Relaxed structures: P6/mmm Li3N(10-10) on F-43m GaAs(111)B

4 cells of Li3N(10-10) on 4 of GaAs(111)B, with [2-42-3] along [10-1]; the film is strained by +3.7% and −4.2% in the plane and +1.0% along its normal. The learned potential PET-MAD placed the film on the substrate, for up to three pairs of terminations. DFT then relaxed up to 6 Å on each side of the interface, with the rest of the substrate held and the rest of the film rigid, and the same atoms of each slab alone.

The interface (28 As, 28 Ga, 96 Li and 32 N atoms), relaxed in r2SCAN+rVV10:
184
Lattice="7.9899 0 0 -3.9949 6.9194 0 0 0 60.48" pbc="T T F"
Ga 3.992 2.481 7.224
Ga -2.154 5.673 7.224
Ga 2.153 5.671 7.22
As -0.003 0.291 7.308
As -1.746 3.308 7.307
As 1.741 3.31 7.305
As 0 6.915 7.368
Ga 0.002 0.004 9.789
Ga -1.991 3.454 9.789
Ga 1.993 3.455 9.786
Ga 0.003 6.918 9.864
As 3.996 4.611 10.643
As 1.993 1.155 10.653
As 6.001 1.155 10.655
As 0.002 4.604 10.653
Ga 1.998 1.153 13.09
Ga 5.992 1.153 13.09
Ga 0 4.613 13.09
Ga 3.995 4.613 13.09
As 0 2.307 13.906
As 3.995 2.307 13.906
As -1.998 5.766 13.906
As 1.998 5.766 13.906
Ga 0 2.307 16.352
Ga 3.995 2.307 16.352
Ga -1.998 5.766 16.352
Ga 1.998 5.766 16.352
As 0 0 17.168
As 3.995 0 17.168
As -1.997 3.46 17.168
As 1.997 3.46 17.168
Ga 0 0 19.614
Ga 3.995 0 19.614
Ga -1.997 3.46 19.614
Ga 1.997 3.46 19.614
As 1.998 1.153 20.43
As 5.992 1.153 20.43
As 0 4.613 20.43
As 3.995 4.613 20.43
Ga 1.998 1.153 22.876
Ga 5.992 1.153 22.876
Ga 0 4.613 22.876
Ga 3.995 4.613 22.876
As -0.008 2.298 23.706
As 3.998 2.317 23.667
As 1.995 5.745 23.704
As -1.994 5.778 23.661
Ga 4.095 2.388 26.091
Ga -1.973 5.887 26.082
Ga -0.096 2.237 26.159
Ga 1.994 5.76 26.151
As 4.033 0.106 27.02
As 1.968 3.291 27.024
As -1.965 3.63 27.057
As 3.976 6.844 27.093
Li 5.797 1.631 28.494
Li 0.625 5.008 28.547
Li 3.902 4.514 28.797
Li -1.328 6.516 29.209
Li -0.067 0.661 29.538
Ga 2.257 2.431 29.474
Li -0.975 3.597 29.893
Li 5.173 0.048 30.268
N 6.347 1.645 30.311
N -0.007 5.305 30.308
N 3.259 3.665 30.413
N 1.693 0.963 30.496
Li 4.877 2.767 30.797
Li 1.657 4.564 30.986
Li -0.026 1.749 31.398
Li -1.194 6.401 31.367
Li 2.796 2.151 31.815
Li 1.036 0.109 32.309
Li 6.036 1.626 32.284
Li 3.454 4.093 32.316
Li 0.079 5.074 32.306
N 4.555 2.618 33.347
N -0.326 1.052 33.432
Li -2.261 4.317 33.367
N 1.685 4.473 33.388
N -1.389 6.113 33.396
Li 2.584 6.253 33.405
Li 3.709 0.84 33.585
Li 0.693 2.742 33.577
Li 1.138 0.102 34.4
Li 6.132 1.832 34.4
Li 3.135 3.562 34.4
Li 0.139 5.292 34.4
Li -0.36 0.967 35.495
Li 4.633 2.696 35.495
Li 1.637 4.426 35.495
Li -1.359 6.156 35.495
N 1.139 0.101 36.525
Li 5.135 0.101 36.525
Li 2.139 1.831 36.525
N 6.132 1.831 36.525
Li -0.857 3.561 36.525
N 3.136 3.561 36.525
N 0.14 5.291 36.525
Li 4.137 5.291 36.525
Li -0.36 0.967 37.558
Li 4.633 2.697 37.558
Li 1.637 4.427 37.558
Li -1.359 6.157 37.558
Li 1.138 0.102 38.653
Li 6.131 1.831 38.653
Li 3.135 3.561 38.653
Li 0.139 5.291 38.653
N -0.359 0.966 39.683
Li 3.637 0.966 39.683
Li 0.641 2.696 39.683
N 4.634 2.696 39.683
Li -2.355 4.426 39.683
N 1.638 4.426 39.683
N -1.358 6.156 39.683
Li 2.639 6.155 39.683
Li 1.138 0.102 40.716
Li 6.132 1.832 40.716
Li 3.135 3.562 40.716
Li 0.139 5.292 40.716
Li -0.36 0.967 41.811
Li 4.633 2.696 41.811
Li 1.637 4.426 41.811
Li -1.359 6.156 41.811
N 1.139 0.101 42.841
Li 5.135 0.101 42.841
Li 2.139 1.831 42.841
N 6.132 1.831 42.841
Li -0.857 3.561 42.841
N 3.136 3.561 42.841
N 0.14 5.291 42.841
Li 4.137 5.291 42.841
Li -0.36 0.967 43.874
Li 4.633 2.697 43.874
Li 1.637 4.427 43.874
Li -1.359 6.157 43.874
Li 1.138 0.102 44.969
Li 6.131 1.831 44.969
Li 3.135 3.561 44.969
Li 0.139 5.291 44.969
N -0.359 0.966 45.999
Li 3.637 0.966 45.999
Li 0.641 2.696 45.999
N 4.634 2.696 45.999
Li -2.355 4.426 45.999
N 1.638 4.426 45.999
N -1.358 6.156 45.999
Li 2.639 6.155 45.999
Li 1.138 0.102 47.032
Li 6.132 1.832 47.032
Li 3.135 3.562 47.032
Li 0.139 5.292 47.032
Li -0.36 0.967 48.127
Li 4.633 2.696 48.127
Li 1.637 4.426 48.127
Li -1.359 6.156 48.127
N 1.14 0.104 49.144
Li 5.137 0.103 49.14
Li 2.141 1.832 49.14
N 6.133 1.834 49.144
Li -0.855 3.562 49.14
N 3.137 3.563 49.144
N 0.141 5.293 49.144
Li 4.139 5.292 49.14
Li -0.359 0.969 50.172
Li 4.634 2.699 50.172
Li 1.638 4.428 50.172
Li -1.358 6.158 50.172
Li 1.141 0.104 51.256
Li 6.135 1.834 51.256
Li 3.139 3.563 51.256
Li 0.142 5.293 51.256
N -0.356 0.97 52.273
Li 3.643 0.968 52.298
Li 0.647 2.698 52.298
N 4.638 2.7 52.273
Li -2.349 4.428 52.298
N 1.642 4.429 52.273
N -1.355 6.159 52.273
Li 2.644 6.158 52.298
Li 1.143 0.104 53.337
Li 6.137 1.834 53.337
Li 3.14 3.563 53.337
Li 0.144 5.293 53.337

The strained slab of P6/mmm Li3N(10-10) alone (96 Li and 32 N atoms), relaxed in r2SCAN+rVV10:
128
Lattice="7.9899 0 0 -3.9949 6.9194 0 0 0 38.4" pbc="T T F"
Li -0.362 0.935 7.125
Li 4.632 2.665 7.125
Li 1.636 4.395 7.125
Li -1.36 6.125 7.125
N 1.137 0.071 8.19
Li 5.134 0.069 8.166
Li 2.138 1.799 8.166
N 6.13 1.801 8.19
Li -0.858 3.529 8.166
N 3.134 3.531 8.19
N 0.138 5.26 8.19
Li 4.135 5.259 8.166
Li -0.364 0.936 9.206
Li 4.63 2.666 9.206
Li 1.633 4.395 9.206
Li -1.363 6.125 9.206
Li 1.133 0.07 10.294
Li 6.126 1.8 10.294
Li 3.13 3.529 10.294
Li 0.134 5.259 10.294
N -0.365 0.935 11.321
Li 3.632 0.933 11.324
Li 0.636 2.663 11.324
N 4.629 2.665 11.321
Li -2.36 4.393 11.324
N 1.632 4.395 11.321
N -1.364 6.125 11.321
Li 2.633 6.123 11.324
Li 1.13 0.069 12.338
Li 6.123 1.799 12.338
Li 3.127 3.529 12.338
Li 0.131 5.259 12.338
Li -0.369 0.934 13.432
Li 4.625 2.663 13.432
Li 1.629 4.393 13.432
Li -1.367 6.123 13.432
N 1.131 0.068 14.462
Li 5.127 0.068 14.462
Li 2.131 1.798 14.462
N 6.124 1.798 14.462
Li -0.865 3.528 14.462
N 3.128 3.528 14.462
N 0.132 5.258 14.462
Li 4.128 5.258 14.462
Li -0.368 0.934 15.496
Li 4.625 2.664 15.496
Li 1.629 4.394 15.496
Li -1.367 6.124 15.496
Li 1.129 0.069 16.591
Li 6.123 1.798 16.591
Li 3.127 3.528 16.591
Li 0.131 5.258 16.591
N -0.368 0.933 17.621
Li 3.629 0.933 17.62
Li 0.633 2.663 17.62
N 4.626 2.663 17.621
Li -2.363 4.393 17.62
N 1.63 4.393 17.621
N -1.366 6.123 17.621
Li 2.63 6.123 17.62
Li 1.13 0.069 18.654
Li 6.123 1.799 18.654
Li 3.127 3.529 18.654
Li 0.131 5.259 18.654
Li -0.369 0.934 19.749
Li 4.625 2.663 19.749
Li 1.629 4.393 19.749
Li -1.367 6.123 19.749
N 1.131 0.068 20.779
Li 5.127 0.068 20.779
Li 2.131 1.798 20.779
N 6.124 1.798 20.779
Li -0.865 3.528 20.779
N 3.128 3.528 20.779
N 0.132 5.258 20.779
Li 4.128 5.258 20.779
Li -0.368 0.934 21.812
Li 4.625 2.664 21.812
Li 1.629 4.394 21.812
Li -1.367 6.124 21.812
Li 1.129 0.069 22.907
Li 6.123 1.798 22.907
Li 3.127 3.528 22.907
Li 0.131 5.258 22.907
N -0.368 0.933 23.937
Li 3.629 0.933 23.937
Li 0.633 2.663 23.937
N 4.626 2.663 23.937
Li -2.363 4.393 23.937
N 1.63 4.393 23.937
N -1.366 6.123 23.937
Li 2.63 6.123 23.937
Li 1.13 0.069 24.97
Li 6.123 1.799 24.97
Li 3.127 3.529 24.97
Li 0.131 5.259 24.97
Li -0.369 0.934 26.065
Li 4.625 2.663 26.065
Li 1.629 4.393 26.065
Li -1.367 6.123 26.065
N 1.131 0.071 27.081
Li 5.129 0.07 27.078
Li 2.133 1.799 27.078
N 6.125 1.801 27.081
Li -0.863 3.529 27.078
N 3.129 3.531 27.081
N 0.133 5.26 27.081
Li 4.131 5.259 27.078
Li -0.367 0.936 28.11
Li 4.626 2.666 28.11
Li 1.63 4.396 28.11
Li -1.366 6.125 28.11
Li 1.133 0.071 29.194
Li 6.127 1.801 29.194
Li 3.131 3.531 29.194
Li 0.134 5.26 29.194
N -0.364 0.937 30.21
Li 3.635 0.936 30.235
Li 0.639 2.665 30.235
N 4.63 2.667 30.21
Li -2.357 4.395 30.235
N 1.633 4.397 30.21
N -1.363 6.127 30.21
Li 2.636 6.125 30.235
Li 1.135 0.071 31.275
Li 6.129 1.801 31.275
Li 3.132 3.531 31.275
Li 0.136 5.26 31.275

The interface (28 As, 28 Ga, 96 Li and 32 N atoms), relaxed in r2SCAN+rVV10:
184
Lattice="7.9899 0 0 -3.9949 6.9194 0 0 0 64" pbc="T T F"
As -2.003 5.761 7.568
Ga -2.003 3.704 9.126
Ga -3.782 6.794 9.134
Ga -0.223 6.79 9.136
As 5.984 1.148 9.655
Ga 1.994 3.463 10.01
As 1.994 1.129 10.274
As -0.03 4.619 10.275
As 4.017 4.624 10.278
Ga 5.992 1.155 12.372
Ga 1.997 1.166 12.696
Ga 0.011 4.606 12.696
Ga 3.985 4.607 12.699
As 0 2.307 13.43
As 3.995 2.307 13.43
As -1.998 5.766 13.43
As 1.998 5.766 13.43
Ga 0 2.307 15.877
Ga 3.995 2.307 15.877
Ga -1.998 5.766 15.877
Ga 1.998 5.766 15.877
As 0 0 16.692
As 3.995 0 16.692
As -1.997 3.46 16.692
As 1.997 3.46 16.692
Ga 0 0 19.138
Ga 3.995 0 19.138
Ga -1.997 3.46 19.138
Ga 1.997 3.46 19.138
As 1.998 1.153 19.954
As 5.992 1.153 19.954
As 0 4.613 19.954
As 3.995 4.613 19.954
Ga 1.998 1.153 22.4
Ga 5.992 1.153 22.4
Ga 0 4.613 22.4
Ga 3.995 4.613 22.4
As 0 2.307 23.216
As 3.995 2.307 23.216
As -1.998 5.766 23.216
As 1.998 5.766 23.216
Ga -0.007 2.298 25.676
Ga 3.988 2.313 25.665
Ga -2.008 5.775 25.657
Ga 2.004 5.782 25.676
As -1.999 3.475 26.487
As 1.983 3.472 26.502
As -3.985 6.917 26.47
As -0.013 6.918 26.487
Ga 3.969 0.387 28.897
Ga 2.311 3.29 28.918
Ga 5.65 3.294 28.898
Ga -3.967 6.912 28.899
As 6.063 1.115 29.853
As 1.944 1.147 30.003
As 3.986 4.677 30.003
Li 2.857 3.001 32.095
Li -3.12 6.454 32.147
Li -0.146 4.738 32.177
Li 5.836 1.279 32.299
Li 3.332 0.427 33.209
Li 0.379 2.122 33.219
Li 5.321 3.88 33.207
Li 2.376 5.592 33.221
N 7.355 0.406 33.43
N 4.356 2.137 33.424
N 1.347 3.874 33.352
N -1.63 5.592 33.364
Li 2.848 3.011 34.294
Li -0.143 4.727 34.326
Li -3.126 6.455 34.321
Li 5.858 1.283 34.397
Li 1.362 3.869 35.446
Li -1.633 5.6 35.448
Li 7.366 0.394 35.465
Li 4.325 2.147 35.459
Li 1.855 1.276 36.461
N 5.852 1.274 36.522
Li -1.139 3.006 36.46
N 2.85 3.007 36.518
N -0.139 4.733 36.507
Li 3.858 4.731 36.461
N -3.13 6.46 36.519
Li 0.858 6.463 36.458
Li 7.351 0.41 37.529
Li 4.355 2.14 37.529
Li 1.359 3.87 37.529
Li -1.637 5.599 37.529
Li 5.853 1.274 38.624
Li 2.857 3.004 38.624
Li -0.14 4.734 38.624
Li -3.136 6.464 38.624
Li 3.359 0.409 39.654
N 7.352 0.409 39.654
Li 0.363 2.139 39.654
N 4.356 2.139 39.654
N 1.36 3.869 39.654
Li 5.356 3.869 39.654
N -1.637 5.599 39.654
Li 2.36 5.598 39.654
Li 5.853 1.275 40.687
Li 2.857 3.005 40.687
Li -0.139 4.734 40.687
Li -3.136 6.464 40.687
Li 7.351 0.409 41.782
Li 4.355 2.139 41.782
Li 1.358 3.869 41.782
Li -1.638 5.599 41.782
Li 1.861 1.274 42.812
N 5.854 1.274 42.812
Li -1.136 3.004 42.812
N 2.858 3.004 42.812
N -0.139 4.734 42.812
Li 3.858 4.734 42.812
N -3.135 6.464 42.812
Li 0.862 6.463 42.812
Li 7.351 0.41 43.846
Li 4.355 2.14 43.846
Li 1.359 3.87 43.846
Li -1.637 5.599 43.846
Li 5.853 1.274 44.94
Li 2.857 3.004 44.94
Li -0.14 4.734 44.94
Li -3.136 6.464 44.94
Li 3.359 0.409 45.97
N 7.352 0.409 45.97
Li 0.363 2.139 45.97
N 4.356 2.139 45.97
N 1.36 3.869 45.97
Li 5.356 3.869 45.97
N -1.637 5.599 45.97
Li 2.36 5.598 45.97
Li 5.853 1.275 47.004
Li 2.857 3.005 47.004
Li -0.139 4.734 47.004
Li -3.136 6.464 47.004
Li 7.351 0.409 48.099
Li 4.355 2.139 48.099
Li 1.358 3.869 48.099
Li -1.638 5.599 48.099
Li 1.861 1.274 49.128
N 5.854 1.274 49.129
Li -1.136 3.004 49.128
N 2.858 3.004 49.129
N -0.139 4.734 49.129
Li 3.858 4.734 49.128
N -3.135 6.464 49.129
Li 0.862 6.463 49.128
Li 7.351 0.41 50.162
Li 4.355 2.14 50.162
Li 1.359 3.87 50.162
Li -1.637 5.599 50.162
Li 5.853 1.274 51.257
Li 2.857 3.004 51.257
Li -0.14 4.734 51.257
Li -3.136 6.464 51.257
Li 3.361 0.41 52.269
N 7.353 0.412 52.273
Li 0.364 2.14 52.269
N 4.357 2.141 52.273
N 1.36 3.871 52.273
Li 5.358 3.87 52.269
N -1.636 5.601 52.273
Li 2.362 5.6 52.269
Li 5.854 1.276 53.301
Li 2.858 3.006 53.301
Li -0.139 4.736 53.301
Li -3.135 6.466 53.301
Li 7.354 0.412 54.385
Li 4.358 2.141 54.385
Li 1.362 3.871 54.385
Li -1.634 5.601 54.385
Li 1.867 1.276 55.427
N 5.857 1.278 55.402
Li -1.13 3.006 55.427
N 2.861 3.007 55.402
N -0.135 4.737 55.402
Li 3.864 4.736 55.427
N -3.131 6.467 55.402
Li 0.868 6.466 55.427
Li 7.356 0.412 56.467
Li 4.36 2.141 56.467
Li 1.364 3.871 56.467
Li -1.632 5.601 56.467
